Relaxed surfaces of TiZnIr2 (Fm-3m)

Miller indices refer to the conventional cell with roughly a = 6.1 Å. A slab's termination, or an adsorbate's site, needn't be the most stable one. Unless it was free, the lattice is the bulk crystal's, which may come from another functional.

A (110) slab (14 Ir, 7 Ti and 7 Zn atoms), relaxed in r2SCAN:
28
Lattice="4.2996 0 0 0 6.0806 0 0 0 27.5989" pbc="T T F"
Zn 0 3.04 6.966
Ti 0 0 7.386
Ir 2.15 1.635 7.467
Ir 2.15 4.445 7.467
Zn 2.15 0 9.473
Ir 0 1.525 9.48
Ti 2.15 3.04 9.51
Ir 0 4.555 9.48
Ti 0 0 11.619
Zn 0 3.04 11.645
Ir 2.15 1.514 11.667
Ir 2.15 4.566 11.667
Zn 2.15 0 13.799
Ir 0 1.517 13.799
Ti 2.15 3.04 13.799
Ir 0 4.563 13.799
Ir 2.15 1.514 15.932
Ir 2.15 4.566 15.932
Ti 0 0 15.98
Zn 0 3.04 15.954
Zn 2.15 0 18.126
Ir 0 1.525 18.119
Ti 2.15 3.04 18.089
Ir 0 4.555 18.119
Ir 2.15 1.635 20.132
Ir 2.15 4.445 20.132
Ti 0 0 20.213
Zn 0 3.04 20.633

A (210) slab (32 Ir, 16 Ti and 16 Zn atoms), relaxed in r2SCAN:
64
Lattice="6.0806 0 0 0 13.5966 0 0 0 25.5773" pbc="T T F"
Zn 3.04 13.584 7.365
Ti 0 13.398 7.514
Ir 1.626 11.605 8.143
Ir 4.454 11.605 8.143
Zn 3.04 9.405 8.196
Ir 1.395 4.881 8.314
Ir 4.685 4.881 8.314
Zn 0 2.734 8.368
Ti 3.04 2.989 8.708
Ti 0 9.544 8.676
Ir 1.511 0.836 9.302
Ir 4.57 0.836 9.302
Ir 1.59 7.559 9.299
Ir 4.49 7.559 9.299
Zn 0 12.313 10.068
Ti 3.04 12.32 10.101
Zn 3.04 5.541 10.155
Ti 0 5.576 10.209
Ir 1.527 10.206 10.666
Ir 4.554 10.206 10.666
Ir 1.508 3.431 10.764
Ir 4.573 3.431 10.764
Zn 0 8.128 11.295
Ti 3.04 8.158 11.297
Ti 0 1.396 11.39
Zn 3.04 1.369 11.386
Ir 1.514 12.936 12.136
Ir 4.566 12.936 12.136
Ir 1.536 6.13 12.224
Ir 4.545 6.13 12.224
Ti 0 10.866 12.737
Zn 3.04 10.866 12.735
Zn 0 4.09 12.842
Ti 3.04 4.09 12.84
Ir 1.526 2.02 13.442
Ir 4.555 2.02 13.442
Ir 1.505 8.827 13.353
Ir 4.576 8.827 13.353
Zn 0 13.588 14.191
Ti 3.04 13.56 14.187
Ti 0 6.799 14.28
Zn 3.04 6.828 14.283
Ir 1.532 11.525 14.813
Ir 4.548 11.525 14.813
Ir 1.514 4.75 14.911
Ir 4.567 4.75 14.911
Zn 0 9.416 15.423
Ti 3.04 9.38 15.368
Ti 0 2.636 15.476
Zn 3.04 2.643 15.51
Ir 1.53 0.524 16.276
Ir 4.551 0.524 16.276
Ir 1.45 7.398 16.278
Ir 4.631 7.398 16.278
Ti 3.04 5.412 16.901
Ti 0 11.968 16.87
Zn 3.04 12.222 17.21
Ir 1.645 10.075 17.263
Ir 4.436 10.075 17.263
Ir 1.414 3.351 17.435
Ir 4.667 3.351 17.435
Zn 0 5.552 17.382
Ti 3.04 1.558 18.063
Zn 0 1.372 18.212

A (100) slab (20 Ir, 10 Ti and 10 Zn atoms), relaxed in r2SCAN:
40
Lattice="6.0806 0 0 0 6.0806 0 0 0 29.9015" pbc="T T F"
Ir 1.52 1.52 7.607
Ir 1.52 4.56 7.607
Zn 3.23 0 8.695
Zn 5.891 3.04 8.695
Ti 0.056 0 8.889
Ti 2.984 3.04 8.889
Ir 1.52 1.52 10.392
Ir 4.56 1.52 10.352
Ir 1.52 4.56 10.392
Ir 4.56 4.56 10.352
Ti 3.043 0 11.89
Zn 6.056 0 11.909
Zn 3.065 3.04 11.909
Ti 6.078 3.04 11.89
Ir 1.52 1.52 13.421
Ir 4.56 1.52 13.436
Ir 1.52 4.56 13.421
Ir 4.56 4.56 13.436
Ti 0.003 0 14.951
Zn 3.036 0 14.951
Zn 0.005 3.04 14.951
Ti 3.037 3.04 14.951
Ir 1.52 1.52 16.481
Ir 4.56 1.52 16.465
Ir 1.52 4.56 16.481
Ir 4.56 4.56 16.465
Ti 3.043 0 18.011
Zn 6.056 0 17.992
Zn 3.065 3.04 17.992
Ti 6.078 3.04 18.011
Ir 1.52 1.52 19.509
Ir 4.56 1.52 19.55
Ir 1.52 4.56 19.509
Ir 4.56 4.56 19.55
Ti 0.056 0 21.012
Ti 2.984 3.04 21.012
Zn 3.23 0 21.206
Zn 5.891 3.04 21.206
Ir 1.52 1.52 22.294
Ir 1.52 4.56 22.294

A (331) slab (32 Ir, 16 Ti and 16 Zn atoms), relaxed in r2SCAN:
64
Lattice="4.2996 0 0 0 18.7417 0 0 0 25.8599" pbc="T T F"
Ti 0 18.488 7.547
Zn 0 15.568 7.611
Zn 2.15 6.188 7.768
Ir 2.15 17.06 7.897
Ir 0 7.537 7.978
Ir 0 4.925 8.499
Ir 2.15 14.405 8.497
Ti 2.15 3.402 8.747
Ti 0 12.872 8.796
Ir 0 1.931 9.074
Zn 0 9.892 9.119
Zn 2.15 0.537 9.216
Ir 2.15 11.322 9.209
Ir 2.15 8.425 9.751
Ir 0 17.718 9.824
Ti 0 6.937 10.195
Ti 2.15 16.243 10.228
Ir 2.15 5.374 10.482
Ir 0 14.793 10.507
Zn 0 3.923 10.833
Zn 2.15 13.319 10.832
Ir 2.15 2.429 11.136
Ir 0 11.825 11.193
Ti 0 0.975 11.502
Ti 2.15 10.329 11.486
Ir 0 8.912 11.891
Ir 2.15 18.251 11.888
Zn 2.15 7.402 12.168
Zn 0 16.758 12.275
Ir 0 5.916 12.615
Ir 2.15 15.287 12.632
Ti 2.15 4.445 12.91
Ti 0 13.803 12.949
Ir 0 2.961 13.228
Ir 2.15 12.332 13.245
Zn 2.15 1.491 13.585
Zn 0 10.847 13.691
Ir 2.15 9.336 13.969
Ir 0 18.739 13.972
Ti 0 7.919 14.374
Ti 2.15 17.274 14.358
Ir 2.15 6.424 14.666
Ir 0 15.82 14.724
Zn 0 4.929 15.028
Zn 2.15 14.325 15.026
Ir 2.15 3.455 15.353
Ir 0 12.875 15.378
Ti 0 2.005 15.632
Ti 2.15 11.312 15.664
Ir 2.15 0.531 16.036
Ir 0 9.823 16.109
Zn 0 17.712 16.644
Ir 0 6.926 16.651
Zn 2.15 8.356 16.74
Ir 2.15 16.317 16.786
Ti 2.15 5.377 17.064
Ti 0 14.846 17.113
Ir 0 3.843 17.363
Ir 2.15 13.324 17.361
Ir 2.15 10.712 17.881
Ir 0 1.188 17.963
Zn 0 12.06 18.092
Zn 2.15 2.68 18.249
Ti 2.15 18.502 18.313
